Relaxed structures from a DFT study of these cases:
- the reaction Hf(CH3COO)* + CH3COOH(g) → Hf(CH3COO)2* + H* (on O) at a top Hf atom (originally bonded to 5 O) on bare amorphous HfO2
- a top Hf atom (originally bonded to 5 O) carrying 1 CH3COO (the surface has 1 H on its O atoms) on bare amorphous HfO2
- a top Hf atom (originally bonded to 5 O) carrying 2 CH3COO (the surface has 2 H on its O atoms) on bare amorphous HfO2

They can include metastable forms and reference structures, such as a clean host or a free molecule. Learned potentials proposed many of the starting structures, and made any amorphous part.

A slab (C4H14Hf28O63), relaxed in r2SCAN+rVV10 with the first 49 atoms held:
109
Lattice="11.0452 0 0 -0.3012 10.8186 0 0 0 30" pbc="T T F"
H 3.936 6.808 6
O 4.147 7.473 6.655
H 0.503 1.544 7.021
H 2.618 3.776 7.005
O 1.034 0.885 7.479
O 1.971 3.436 7.627
H 6.892 8.544 7.691
O 1.544 9.102 7.87
O 9.528 8.735 8.066
Hf 3.057 7.979 8.209
H 4.377 10.627 8.22
O 2.018 6.307 8.3
O 4.565 9.685 8.312
O 6.901 8.257 8.61
Hf -0.088 9.996 8.559
O 10.165 4.413 8.75
Hf 2.333 1.742 8.914
O 4.261 1.958 8.916
Hf 1.026 4.792 8.981
H 6.879 6.044 8.958
O 9.872 0.572 9.287
O 6.962 5.309 9.578
O 7.571 2.533 9.751
Hf 8.725 8.243 9.782
O 1.72 0.124 9.932
Hf 5.617 9.168 10.042
O 1.548 3.061 10.13
Hf 8.717 4.309 10.109
O 3.958 7.954 10.117
Hf 5.618 2.347 10.356
O 9.403 6.454 10.389
O 10.53 9.066 10.431
O 5.564 0.263 10.567
Hf 8.797 1.012 10.78
O 7.66 9.826 10.836
O 0.983 5.385 10.872
O 5.046 4.194 10.951
O 6.887 7.56 10.973
O 9.74 2.813 11.216
Hf 6.206 5.764 11.69
O 1.466 8.172 11.661
Hf 0.733 10.249 11.7
Hf -0.152 6.857 11.828
Hf 0.517 3.438 11.92
O 7.726 4.499 11.956
O 4.279 2.079 12.061
O 6.846 1.814 12.203
Hf 3.387 7.977 12.179
O 5.192 9.052 12.168
O 9.96 0.176 12.282
O 4.179 6.139 12.342
O 0.999 1.484 12.378
Hf 5.19 0.323 12.644
O 10.305 5.044 12.586
O 2.807 10.214 12.566
O 9.375 8.111 12.74
Hf 7.349 8.711 12.738
Hf 4 3.949 12.79
O 2.044 4.079 13.156
O 6.784 6.862 13.423
Hf 7.511 3.141 13.602
O 6.69 10.469 13.554
O 5.782 4.364 13.666
O 0.476 9.873 13.744
O 0.347 6.953 13.923
Hf 10.761 1.043 14.017
O -0.081 3.126 14.208
O 2.903 8.115 14.227
O 8.784 1.665 14.373
O 4.509 0.109 14.548
Hf 10.32 5.209 14.558
O 3.786 2.801 14.658
O 8.349 4.728 14.684
Hf 10.127 8.524 14.664
Hf 2.332 10.116 14.687
O 7.995 8.73 14.821
O 1.532 1.176 15.108
O 6.342 2.351 15.115
Hf 1.886 3.23 15.103
O 3.607 5.28 15.185
Hf 7.692 10.798 15.235
Hf 7.42 6.585 15.305
O 9.706 10.45 15.445
O 0.947 5.074 15.609
Hf 2.299 6.654 15.584
O 9.449 6.824 15.661
Hf 5.182 4.077 15.776
O 5.758 7.839 15.997
O 0.994 8.579 16.004
Hf 5.088 1.119 16.237
O 6.44 5.384 16.498
O 6.713 0.115 16.712
O 3.064 10.723 16.718
O 3.692 7.689 16.824
H 0.885 8.856 16.921
C 4.937 7.886 16.952
O 4.815 2.785 17.229
O 2.116 3.464 17.194
H 2.696 0.261 17.31
O 2.298 5.67 17.657
C 2.191 4.464 17.992
C 5.454 8.188 18.324
H 6.093 9.07 18.28
H 6.063 7.333 18.634
H 4.641 8.328 19.031
C 2.208 4.119 19.45
H 3.157 3.614 19.65
H 1.41 3.413 19.677
H 2.127 5.009 20.067

A slab (C4H14Hf28O63), relaxed in r2SCAN+rVV10 with the first 49 atoms held:
109
Lattice="11.0452 0 0 -0.3012 10.8186 0 0 0 30" pbc="T T F"
H 3.936 6.808 6
O 4.147 7.473 6.655
H 0.503 1.544 7.021
H 2.618 3.776 7.005
O 1.034 0.885 7.479
O 1.971 3.436 7.627
H 6.892 8.544 7.691
O 1.544 9.102 7.87
O 9.528 8.735 8.066
Hf 3.057 7.979 8.209
H 4.377 10.627 8.22
O 2.018 6.307 8.3
O 4.565 9.685 8.312
O 6.901 8.257 8.61
Hf -0.088 9.996 8.559
O 10.165 4.413 8.75
Hf 2.333 1.742 8.914
O 4.261 1.958 8.916
Hf 1.026 4.792 8.981
H 6.879 6.044 8.958
O 9.872 0.572 9.287
O 6.962 5.309 9.578
O 7.571 2.533 9.751
Hf 8.725 8.243 9.782
O 1.72 0.124 9.932
Hf 5.617 9.168 10.042
O 1.548 3.061 10.13
Hf 8.717 4.309 10.109
O 3.958 7.954 10.117
Hf 5.618 2.347 10.356
O 9.403 6.454 10.389
O 10.53 9.066 10.431
O 5.564 0.263 10.567
Hf 8.797 1.012 10.78
O 7.66 9.826 10.836
O 0.983 5.385 10.872
O 5.046 4.194 10.951
O 6.887 7.56 10.973
O 9.74 2.813 11.216
Hf 6.206 5.764 11.69
O 1.466 8.172 11.661
Hf 0.733 10.249 11.7
Hf -0.152 6.857 11.828
Hf 0.517 3.438 11.92
O 7.726 4.499 11.956
O 4.279 2.079 12.061
O 6.846 1.814 12.203
Hf 3.387 7.977 12.179
O 5.192 9.052 12.168
O 9.982 0.208 12.277
O 4.192 6.132 12.331
O 1.041 1.51 12.466
O 10.281 5.027 12.559
O 2.81 10.137 12.555
Hf 5.174 0.311 12.653
Hf 3.974 3.953 12.76
O 9.395 8.152 12.757
Hf 7.379 8.712 12.75
O 2.019 4.181 13.135
O 6.798 6.868 13.428
Hf 7.458 3.146 13.609
O 6.677 10.467 13.566
O 5.736 4.375 13.672
O 0.497 9.959 13.768
O 0.316 6.941 13.875
Hf 10.719 1.082 14.016
O 3.006 8.02 14.238
O -0.051 3.167 14.252
O 8.766 1.683 14.353
O 4.426 0.132 14.535
Hf 10.267 5.221 14.53
O 3.722 2.823 14.609
O 8.315 4.728 14.683
Hf 10.215 8.533 14.741
Hf 2.344 9.875 14.704
O 8.01 8.752 14.853
O 6.285 2.323 15.103
Hf 1.906 3.482 15.129
Hf 7.681 10.794 15.244
O 3.427 5.195 15.328
Hf 7.403 6.6 15.314
O 1.464 1.286 15.354
O 9.713 10.506 15.442
O 0.846 5.191 15.677
Hf 2.165 6.767 15.735
O 9.432 6.823 15.652
Hf 5.107 4.068 15.77
O 1.042 8.545 15.884
O 5.745 7.853 16.004
Hf 5.042 1.076 16.228
H 1.373 1.039 16.283
O 6.381 5.381 16.465
O 6.682 0.104 16.709
O 3.062 10.566 16.686
O 3.709 7.693 16.9
C 4.96 7.867 16.99
O 4.728 2.751 17.199
O 1.997 3.547 17.257
H 2.767 10.093 17.468
O 2.175 5.745 17.758
C 2.072 4.532 18.073
H 6.235 8.935 18.317
C 5.534 8.102 18.353
H 6.084 7.196 18.624
H 4.754 8.276 19.091
C 2.088 4.166 19.526
H 1.298 3.447 19.739
H 3.04 3.668 19.724
H 1.993 5.045 20.155

A slab (C4H14Hf28O63), relaxed in r2SCAN+rVV10 with the first 49 atoms held:
109
Lattice="11.0452 0 0 -0.3012 10.8186 0 0 0 30" pbc="T T F"
H 3.936 6.808 6
O 4.147 7.473 6.655
H 0.503 1.544 7.021
H 2.618 3.776 7.005
O 1.034 0.885 7.479
O 1.971 3.436 7.627
H 6.892 8.544 7.691
O 1.544 9.102 7.87
O 9.528 8.735 8.066
Hf 3.057 7.979 8.209
H 4.377 10.627 8.22
O 2.018 6.307 8.3
O 4.565 9.685 8.312
O 6.901 8.257 8.61
Hf -0.088 9.996 8.559
O 10.165 4.413 8.75
Hf 2.333 1.742 8.914
O 4.261 1.958 8.916
Hf 1.026 4.792 8.981
H 6.879 6.044 8.958
O 9.872 0.572 9.287
O 6.962 5.309 9.578
O 7.571 2.533 9.751
Hf 8.725 8.243 9.782
O 1.72 0.124 9.932
Hf 5.617 9.168 10.042
O 1.548 3.061 10.13
Hf 8.717 4.309 10.109
O 3.958 7.954 10.117
Hf 5.618 2.347 10.356
O 9.403 6.454 10.389
O 10.53 9.066 10.431
O 5.564 0.263 10.567
Hf 8.797 1.012 10.78
O 7.66 9.826 10.836
O 0.983 5.385 10.872
O 5.046 4.194 10.951
O 6.887 7.56 10.973
O 9.74 2.813 11.216
Hf 6.206 5.764 11.69
O 1.466 8.172 11.661
Hf 0.733 10.249 11.7
Hf -0.152 6.857 11.828
Hf 0.517 3.438 11.92
O 7.726 4.499 11.956
O 4.279 2.079 12.061
O 6.846 1.814 12.203
Hf 3.387 7.977 12.179
O 5.192 9.052 12.168
O 9.941 0.182 12.286
O 4.19 6.127 12.334
O 0.99 1.487 12.371
O 10.281 5.036 12.561
O 2.809 10.188 12.556
Hf 5.139 0.292 12.655
Hf 7.4 8.725 12.731
Hf 3.984 3.958 12.762
O 9.403 8.114 12.787
O 2.039 4.083 13.164
O 6.833 6.862 13.41
Hf 7.48 3.12 13.604
O 6.684 10.455 13.56
O 5.754 4.39 13.693
O 0.47 9.903 13.73
O 0.382 6.906 13.903
Hf 10.758 1.049 14.019
O 10.947 3.136 14.198
O 2.976 8.087 14.217
O 8.766 1.677 14.392
Hf 10.306 5.191 14.527
O 4.462 0.121 14.562
O 3.771 2.824 14.663
O 8.319 4.728 14.718
Hf 10.258 8.535 14.765
Hf 2.276 10.025 14.761
O 7.971 8.699 14.884
O 1.513 1.205 15.114
O 6.305 2.353 15.115
Hf 1.854 3.249 15.125
Hf 7.686 10.788 15.235
O 3.549 5.305 15.294
Hf 7.472 6.625 15.258
O 9.694 10.458 15.428
O 0.893 5.074 15.617
Hf 2.141 6.758 15.606
Hf 5.049 4.07 15.737
O 9.463 6.802 15.652
O 1.022 8.566 15.883
O 5.696 7.498 16.009
Hf 5.056 1.096 16.239
O 6.693 0.108 16.707
O 6.62 5.219 16.66
O 3.101 10.634 16.724
H 7.287 4.568 16.919
O 3.653 7.688 16.869
C 4.899 7.756 16.969
O 4.788 2.797 17.213
O 2.084 3.514 17.211
H 2.522 10.574 17.488
O 2.16 5.731 17.679
C 2.099 4.523 18.006
H 6.063 9.088 18.129
C 5.494 8.169 18.28
H 6.185 7.389 18.61
H 4.719 8.319 19.027
C 2.091 4.173 19.466
H 1.27 3.487 19.677
H 3.019 3.641 19.685
H 2.016 5.064 20.083

A slab (C4H14Hf28O63), relaxed in r2SCAN+rVV10 with the first 49 atoms held:
109
Lattice="11.0452 0 0 -0.3012 10.8186 0 0 0 30" pbc="T T F"
H 3.936 6.808 6
O 4.147 7.473 6.655
H 0.503 1.544 7.021
H 2.618 3.776 7.005
O 1.034 0.885 7.479
O 1.971 3.436 7.627
H 6.892 8.544 7.691
O 1.544 9.102 7.87
O 9.528 8.735 8.066
Hf 3.057 7.979 8.209
H 4.377 10.627 8.22
O 2.018 6.307 8.3
O 4.565 9.685 8.312
O 6.901 8.257 8.61
Hf -0.088 9.996 8.559
O 10.165 4.413 8.75
Hf 2.333 1.742 8.914
O 4.261 1.958 8.916
Hf 1.026 4.792 8.981
H 6.879 6.044 8.958
O 9.872 0.572 9.287
O 6.962 5.309 9.578
O 7.571 2.533 9.751
Hf 8.725 8.243 9.782
O 1.72 0.124 9.932
Hf 5.617 9.168 10.042
O 1.548 3.061 10.13
Hf 8.717 4.309 10.109
O 3.958 7.954 10.117
Hf 5.618 2.347 10.356
O 9.403 6.454 10.389
O 10.53 9.066 10.431
O 5.564 0.263 10.567
Hf 8.797 1.012 10.78
O 7.66 9.826 10.836
O 0.983 5.385 10.872
O 5.046 4.194 10.951
O 6.887 7.56 10.973
O 9.74 2.813 11.216
Hf 6.206 5.764 11.69
O 1.466 8.172 11.661
Hf 0.733 10.249 11.7
Hf -0.152 6.857 11.828
Hf 0.517 3.438 11.92
O 7.726 4.499 11.956
O 4.279 2.079 12.061
O 6.846 1.814 12.203
Hf 3.387 7.977 12.179
O 5.192 9.052 12.168
O 9.94 0.163 12.283
O 4.173 6.134 12.314
O 0.978 1.474 12.362
Hf 5.161 0.311 12.644
O 10.308 5.043 12.586
O 2.813 10.21 12.561
Hf 7.357 8.72 12.736
Hf 4.003 3.966 12.793
O 9.37 8.088 12.803
O 2.047 4.044 13.156
O 6.743 6.894 13.418
Hf 7.511 3.124 13.591
O 5.8 4.403 13.637
O 6.682 10.453 13.571
O 0.477 9.866 13.734
O 0.407 6.927 13.921
Hf 10.744 1.029 14.007
O 10.956 3.114 14.203
O 2.958 8.12 14.229
O 8.761 1.647 14.386
O 4.489 0.187 14.543
Hf 10.393 5.194 14.561
O 3.823 2.834 14.711
O 8.387 4.723 14.693
Hf 10.18 8.528 14.726
Hf 2.334 10.111 14.715
O 7.935 8.667 14.915
O 1.527 1.162 15.063
O 6.357 2.479 15.136
Hf 1.89 3.188 15.11
O 3.609 5.332 15.077
Hf 7.568 6.53 15.197
Hf 7.668 10.781 15.257
O 9.684 10.434 15.423
O 0.977 5.038 15.642
Hf 2.282 6.672 15.574
O 9.553 6.794 15.675
Hf 5.185 4.225 15.751
O 0.971 8.625 15.954
Hf 5.044 1.257 16.22
O 6.284 5.772 16.39
O 6.651 0.194 16.672
O 3.089 10.789 16.688
O 3.391 7.764 16.924
H 1.111 8.734 16.942
O 4.866 2.953 17.222
O 2.109 3.322 17.177
H 2.513 10.766 17.46
O 2.454 5.499 17.649
C 2.286 4.309 17.988
C 3.107 8.293 18.072
O 1.976 8.711 18.363
H 5.048 8.994 18.542
C 4.262 8.402 19.017
H 4.675 7.406 19.184
C 2.349 3.943 19.438
H 3.328 3.485 19.603
H 1.592 3.196 19.676
H 3.961 8.855 19.957
H 2.248 4.822 20.068
